Relaxed structures: Im-3m Nb(110) on P42/nmc ZrO2(001)

10 cells of Nb(110) on 6 of ZrO2(001), with [1-1-2] along [120]; the film is strained by +3.5% and −2.4% in the plane and −1.2% along its normal. The learned potential PET-MAD placed the film on the substrate, for up to three pairs of terminations. DFT then relaxed up to 6 Å on each side of the interface, with the rest of the substrate held and the rest of the film rigid, and the same atoms of each slab alone.

The interface (Nb50O84Zr42), relaxed in r2SCAN+rVV10:
176
Lattice="3.5958 7.1917 0 -7.1917 7.1917 0 0 0 43.2" pbc="T T F"
O -1.817 3.604 7.457
O 1.779 3.604 7.457
O -5.412 7.199 7.457
O -1.817 7.199 7.457
O 1.779 7.199 7.457
O -1.817 10.795 7.457
Zr -1.815 5.4 8.405
Zr 1.781 5.4 8.405
Zr -5.41 8.995 8.405
Zr -1.815 8.995 8.405
Zr 1.781 8.995 8.405
Zr -1.815 12.591 8.405
O -0.016 1.808 9.342
O -3.612 5.404 9.342
O -0.016 5.404 9.342
O -3.612 9 9.342
O -0.016 9 9.342
O -3.612 12.596 9.342
O -1.815 3.605 10.074
O 1.781 3.605 10.074
O -5.41 7.201 10.074
O -1.814 7.201 10.074
O 1.781 7.201 10.074
O -1.814 10.796 10.074
Zr -0.019 3.597 11.044
Zr -3.615 7.193 11.044
Zr -0.019 7.193 11.044
Zr 3.577 7.193 11.044
Zr -3.615 10.789 11.044
Zr -0.019 10.789 11.044
O -0.006 1.799 12.05
O -3.602 5.395 12.05
O -0.006 5.395 12.05
O -3.602 8.991 12.05
O -0.006 8.991 12.05
O -3.602 12.587 12.05
O -1.799 3.596 12.654
O 1.796 3.596 12.654
O -5.395 7.192 12.654
O -1.799 7.192 12.654
O 1.796 7.192 12.654
O -1.799 10.788 12.654
Zr -1.798 1.798 13.664
Zr -5.394 5.394 13.664
Zr -1.798 5.394 13.664
Zr 1.798 5.394 13.664
Zr -5.394 8.99 13.664
Zr -1.798 8.99 13.664
O 0 1.798 14.705
O -3.596 5.394 14.705
O 0 5.394 14.705
O -3.596 8.99 14.705
O 0 8.99 14.705
O -3.596 12.585 14.705
O -1.798 3.596 15.223
O 1.798 3.596 15.223
O -5.394 7.192 15.223
O -1.798 7.192 15.223
O 1.798 7.192 15.223
O -1.798 10.787 15.223
Zr 0 0 16.264
Zr -3.596 3.596 16.264
Zr 0 3.596 16.264
Zr -3.596 7.192 16.264
Zr 0 7.192 16.264
Zr -3.596 10.787 16.264
O 0 1.798 17.305
O -3.596 5.394 17.305
O 0 5.394 17.305
O -3.596 8.99 17.305
O 0 8.99 17.305
O -3.596 12.585 17.305
O -1.798 3.596 17.824
O 1.798 3.596 17.824
O -5.394 7.192 17.824
O -1.798 7.192 17.824
O 1.798 7.192 17.824
O -1.798 10.787 17.824
Zr -1.798 1.798 18.865
Zr -5.394 5.394 18.865
Zr -1.798 5.394 18.865
Zr 1.798 5.394 18.865
Zr -5.394 8.99 18.865
Zr -1.798 8.99 18.865
O -0.005 1.807 19.915
O -3.596 5.416 19.906
O 0.006 5.372 19.904
O -3.589 8.982 19.914
O 0.006 8.997 19.885
O -3.6 12.601 19.917
O -1.806 3.604 20.427
O -5.399 7.203 20.417
O -1.784 7.183 20.434
O 1.793 7.193 20.411
O -5.384 10.784 20.406
O -1.797 10.804 20.444
Zr -0.003 0.01 21.439
Zr 0.002 3.616 21.43
Zr -3.589 7.195 21.472
Zr 0.004 7.181 21.463
Zr -3.593 10.819 21.481
Zr 0.004 10.753 21.485
O -0.154 8.949 22.432
O 0.059 1.826 22.523
O -3.616 5.368 22.519
O -0.046 5.373 22.497
O -3.6 9.021 22.52
O -3.541 12.643 22.52
O -1.84 3.519 23.03
O -5.305 7.232 22.989
O 1.808 7.212 22.979
O -5.349 10.862 22.952
O -1.918 7.16 23.077
O -1.834 10.79 23.094
Zr -5.371 5.451 23.943
Zr -5.397 9.07 23.933
Zr -1.809 5.329 24.032
Zr 1.738 5.426 24.029
Zr -1.77 8.966 24.001
Zr -1.574 1.746 24.072
O -0.035 6.113 24.898
O 0.138 9.14 24.924
O 0.313 0.823 25.136
O -3.636 4.866 25.195
O -3.572 12.191 25.179
O -3.799 9.229 25.263
Nb 0.286 7.646 26.517
Nb -2.97 3.283 26.581
Nb 0.024 4.87 26.646
Nb 2.947 6.576 26.589
Nb -5.112 7.838 26.634
Nb -4.633 10.85 26.587
Nb -0.369 2.215 26.717
Nb -1.862 12.036 26.67
Nb -2.74 6.152 26.771
Nb -2.371 9.023 26.852
Nb 1.408 5.65 28.943
Nb -1.085 7.022 28.948
Nb -6.506 7.084 28.924
Nb 1.745 8.505 28.939
Nb 1.046 2.788 28.952
Nb -1.46 4.175 28.966
Nb -3.998 5.587 28.962
Nb -3.644 8.484 28.992
Nb -0.729 9.889 28.961
Nb -3.294 11.406 28.958
Nb -0.384 2.031 31.242
Nb -2.901 3.469 31.242
Nb -0.025 4.907 31.242
Nb -2.542 6.346 31.242
Nb 2.852 6.346 31.242
Nb -5.059 7.784 31.242
Nb 0.335 7.784 31.242
Nb -2.182 9.223 31.242
Nb -4.699 10.661 31.242
Nb -1.823 12.099 31.242
Nb 1.051 2.752 33.56
Nb -1.466 4.19 33.56
Nb -3.983 5.628 33.56
Nb 1.41 5.628 33.56
Nb -6.5 7.067 33.56
Nb -1.107 7.067 33.56
Nb -3.624 8.505 33.56
Nb 1.77 8.505 33.56
Nb -0.747 9.943 33.56
Nb -3.264 11.382 33.56
Nb -0.389 2.026 35.763
Nb -2.906 3.465 35.763
Nb -0.029 4.903 35.763
Nb -2.546 6.341 35.763
Nb 2.847 6.341 35.763
Nb -5.064 7.78 35.763
Nb 0.33 7.78 35.763
Nb -2.187 9.218 35.763
Nb -4.704 10.656 35.763
Nb -1.827 12.095 35.763

The strained slab of Im-3m Nb(110) alone (Nb50), relaxed in r2SCAN+rVV10:
50
Lattice="3.5958 7.1917 0 -7.1917 7.1917 0 0 0 22.4" pbc="T T F"
Nb -0.203 2.071 6.684
Nb -2.72 3.508 6.684
Nb 0.16 4.944 6.684
Nb -2.36 6.383 6.684
Nb 3.034 6.384 6.684
Nb -4.875 7.819 6.685
Nb 0.514 7.824 6.685
Nb -2 9.259 6.684
Nb -4.516 10.7 6.684
Nb -1.639 12.137 6.685
Nb 1.242 2.788 8.899
Nb -1.275 4.227 8.901
Nb -3.792 5.665 8.901
Nb 1.601 5.665 8.9
Nb -6.31 7.103 8.9
Nb -0.916 7.104 8.9
Nb -3.433 8.542 8.9
Nb 1.961 8.543 8.9
Nb -0.557 9.98 8.901
Nb -3.073 11.419 8.9
Nb -0.192 2.071 11.203
Nb -2.709 3.51 11.203
Nb 0.168 4.948 11.203
Nb -2.349 6.386 11.203
Nb 3.044 6.387 11.203
Nb -4.866 7.825 11.203
Nb 0.527 7.825 11.203
Nb -1.99 9.263 11.203
Nb -4.507 10.701 11.203
Nb -1.63 12.14 11.203
Nb 1.243 2.792 13.521
Nb -1.274 4.231 13.521
Nb -3.791 5.669 13.521
Nb 1.603 5.669 13.521
Nb -6.308 7.107 13.521
Nb -0.914 7.107 13.521
Nb -3.431 8.546 13.521
Nb 1.962 8.546 13.521
Nb -0.555 9.984 13.521
Nb -3.072 11.422 13.521
Nb -0.196 2.067 15.725
Nb -2.713 3.505 15.725
Nb 0.163 4.944 15.725
Nb -2.354 6.382 15.725
Nb 3.04 6.382 15.725
Nb -4.871 7.82 15.725
Nb 0.523 7.82 15.725
Nb -1.994 9.259 15.725
Nb -4.511 10.697 15.725
Nb -1.635 12.135 15.725
